Relaxed structures: CaAl2Te4

In CaAl2Te4, every Ca atom was replaced by Mg, Zn or Cd. Each began in the structure of CaAl2Te4, and the atoms and the lattice relaxed within its symmetry.

CaAl2Te4 (P4/nbm), relaxed in optPBE-vdW (VASP):
{"group": "P4/nbm", "origin": 2, "cell": {"a": 8.17, "c": 6.789}, "sites": [["Al", "2c", 0.25, 0.75, 0], ["Al", "2d", 0.25, 0.75, 0.5], ["Ca", "2a", 0.25, 0.25, 0], ["Te", "8m", 0.0721, 0.5721, 0.2468]]}

MgAl2Te4 (P4/nbm), unstable to distortion according to a learned potential, relaxed in PBEsol (VASP):
{"group": "P4/nbm", "origin": 2, "cell": {"a": 7.763, "c": 6.675}, "sites": [["Al", "2c", 0.25, 0.75, 0], ["Al", "2d", 0.25, 0.75, 0.5], ["Mg", "2a", 0.25, 0.25, 0], ["Te", "8m", 0.0634, 0.5634, 0.2444]]}

MgAl2Te4 (P4/nbm), unstable to distortion according to a learned potential, relaxed in optPBE-vdW (VASP):
{"group": "P4/nbm", "origin": 2, "cell": {"a": 7.968, "c": 6.8}, "sites": [["Al", "2c", 0.25, 0.75, 0], ["Al", "2d", 0.25, 0.75, 0.5], ["Mg", "2a", 0.25, 0.25, 0], ["Te", "8m", 0.0677, 0.5677, 0.2438]]}

ZnAl2Te4 (P4/nbm), unstable to distortion according to a learned potential, relaxed in r2SCAN (our DFT code):
{"group": "P4/nbm", "origin": 2, "cell": {"a": 7.884, "c": 6.752}, "sites": [["Al", "2c", 0.25, 0.75, 0], ["Al", "2d", 0.25, 0.75, 0.5], ["Te", "8m", 0.0685, 0.5685, 0.2433], ["Zn", "2a", 0.25, 0.25, 0]]}

ZnAl2Te4 (P4/nbm), unstable to distortion according to a learned potential, relaxed in PBEsol (VASP):
{"group": "P4/nbm", "origin": 2, "cell": {"a": 7.623, "c": 6.722}, "sites": [["Al", "2c", 0.25, 0.75, 0], ["Al", "2d", 0.25, 0.75, 0.5], ["Te", "8m", 0.0605, 0.5605, 0.2437], ["Zn", "2a", 0.25, 0.25, 0]]}

ZnAl2Te4 (P4/nbm), unstable to distortion according to a learned potential, relaxed in optPBE-vdW (VASP):
{"group": "P4/nbm", "origin": 2, "cell": {"a": 7.959, "c": 6.836}, "sites": [["Al", "2c", 0.25, 0.75, 0], ["Al", "2d", 0.25, 0.75, 0.5], ["Te", "8m", 0.0683, 0.5683, 0.2448], ["Zn", "2a", 0.25, 0.25, 0]]}

CdAl2Te4 (P4/nbm), unstable to distortion according to a learned potential, relaxed in PBEsol (VASP):
{"group": "P4/nbm", "origin": 2, "cell": {"a": 7.823, "c": 6.698}, "sites": [["Al", "2c", 0.25, 0.75, 0], ["Al", "2d", 0.25, 0.75, 0.5], ["Cd", "2a", 0.25, 0.25, 0], ["Te", "8m", 0.065, 0.565, 0.2455]]}

CdAl2Te4 (P4/nbm), unstable to distortion according to a learned potential, relaxed in optPBE-vdW (VASP):
{"group": "P4/nbm", "origin": 2, "cell": {"a": 8.112, "c": 6.812}, "sites": [["Al", "2c", 0.25, 0.75, 0], ["Al", "2d", 0.25, 0.75, 0.5], ["Cd", "2a", 0.25, 0.25, 0], ["Te", "8m", 0.071, 0.571, 0.2458]]}
